Relaxed structures: SrPdSb

The outermost plane of Sb on both faces of a (11-20) film of SrPdSb was replaced by P, As or Bi. The film has 12 atoms in its cell. They relaxed, at the in-plane lattice that an earlier step gave it.

A (11-20) film of SrPdSb, about 9 Å thick (on the ordered crystal's own axes), relaxed in PBEsol (our DFT code):
12
Lattice="4.4161 0 0 0 7.8473 0 0 0 19.796" pbc="T T F"
Sb 2.208 6.508 6.271
Sr 0 3.875 6.675
Pd 2.208 1.2 6.819
Sr 0 0.02 8.649
Pd 2.208 5.324 8.614
Sb 2.208 2.692 8.899
Sb 2.208 6.616 10.897
Sr 0 3.943 11.147
Pd 2.208 1.4 11.182
Pd 2.208 5.124 12.977
Sr 0 7.798 13.121
Sb 2.208 2.585 13.525

A (11-20) film of SrPdSb, about 9 Å thick (on the ordered crystal's own axes), relaxed in r2SCAN (VASP):
12
Lattice="4.4161 0 0 0 7.8473 0 0 0 19.796" pbc="T T F"
Sb 2.208 6.498 6.217
Sr 0 3.858 6.585
Pd 2.208 1.208 6.77
Sr 0 0.012 8.639
Pd 2.208 5.345 8.603
Sb 2.208 2.697 8.868
Sb 2.208 6.621 10.927
Pd 2.208 1.421 11.193
Sr 0 3.935 11.157
Pd 2.208 5.132 13.026
Sr 0 7.781 13.211
Sb 2.208 2.575 13.579

A (11-20) film of SrPdSb, about 9 Å thick (on the ordered crystal's own axes), with P for the outermost Sb, relaxed in PBEsol (our DFT code):
12
Lattice="4.4161 0 0 0 7.8473 0 0 0 20.2548" pbc="T T F"
Sr 0 4.312 6.931
Pd 2.208 0.946 7.029
P 2.208 6.501 7.009
Sr 0 7.809 8.912
Sb 2.208 2.621 8.986
Pd 2.208 5.277 8.961
Pd 2.208 1.353 11.293
Sr 0 3.885 11.343
Sb 2.208 6.545 11.269
P 2.208 2.577 13.246
Pd 2.208 4.87 13.226
Sr 0 0.388 13.323

A (11-20) film of SrPdSb, about 9 Å thick (on the ordered crystal's own axes), with P for the outermost Sb, relaxed in r2SCAN (VASP):
12
Lattice="4.4161 0 0 0 7.8473 0 0 0 20.2548" pbc="T T F"
Sr 0 4.298 6.853
Pd 2.208 0.967 6.973
P 2.208 6.496 6.963
Pd 2.208 5.285 8.945
Sr 0 7.801 8.892
Sb 2.208 2.619 8.969
Pd 2.208 1.361 11.31
Sb 2.208 6.543 11.286
Sr 0 3.878 11.363
P 2.208 2.572 13.292
Pd 2.208 4.89 13.281
Sr 0 0.374 13.402

A (11-20) film of SrPdSb, about 9 Å thick (on the ordered crystal's own axes), with As for the outermost Sb, relaxed in PBEsol (our DFT code):
12
Lattice="4.4161 0 0 0 7.8473 0 0 0 20.2548" pbc="T T F"
As 2.208 6.497 6.808
Sr 0 4.139 6.929
Pd 2.208 1.067 7.038
Pd 2.208 5.291 8.921
Sr 0 7.823 8.869
Sb 2.208 2.649 9.049
Sb 2.208 6.573 11.206
Pd 2.208 1.368 11.334
Sr 0 3.899 11.386
Pd 2.208 4.991 13.216
Sr 0 0.215 13.326
As 2.208 2.574 13.447

A (11-20) film of SrPdSb, about 9 Å thick (on the ordered crystal's own axes), with As for the outermost Sb, relaxed in r2SCAN (VASP):
12
Lattice="4.4161 0 0 0 7.8473 0 0 0 20.2548" pbc="T T F"
Sr 0 4.135 6.839
As 2.208 6.486 6.77
Pd 2.208 1.086 6.981
Sr 0 7.812 8.848
Pd 2.208 5.299 8.919
Sb 2.208 2.649 9.022
Sb 2.208 6.572 11.233
Pd 2.208 1.375 11.336
Sr 0 3.888 11.407
Pd 2.208 5.01 13.274
Sr 0 0.211 13.416
As 2.208 2.562 13.485

A (11-20) film of SrPdSb, about 9 Å thick (on the ordered crystal's own axes), with Bi for the outermost Sb, relaxed in PBEsol (our DFT code):
12
Lattice="4.4161 0 0 0 7.8473 0 0 0 20.2548" pbc="T T F"
Bi 2.208 6.515 6.335
Sr 0 3.787 6.922
Pd 2.208 1.25 7.066
Pd 2.208 5.332 8.804
Sr 0 0.028 8.873
Sb 2.208 2.706 9.171
Sb 2.208 6.63 11.084
Sr 0 3.951 11.382
Pd 2.208 1.409 11.451
Pd 2.208 5.174 13.189
Sr 0 7.711 13.333
Bi 2.208 2.591 13.92

A (11-20) film of SrPdSb, about 9 Å thick (on the ordered crystal's own axes), with Bi for the outermost Sb, relaxed in r2SCAN (VASP):
12
Lattice="4.4161 0 0 0 7.8473 0 0 0 20.2548" pbc="T T F"
Bi 2.208 6.502 6.273
Sr 0 3.781 6.836
Pd 2.208 1.255 7.017
Pd 2.208 5.355 8.796
Sr 0 0.015 8.859
Sb 2.208 2.711 9.137
Sb 2.208 6.635 11.117
Sr 0 3.939 11.396
Pd 2.208 1.431 11.458
Pd 2.208 5.178 13.238
Sr 0 7.704 13.419
Bi 2.208 2.578 13.982
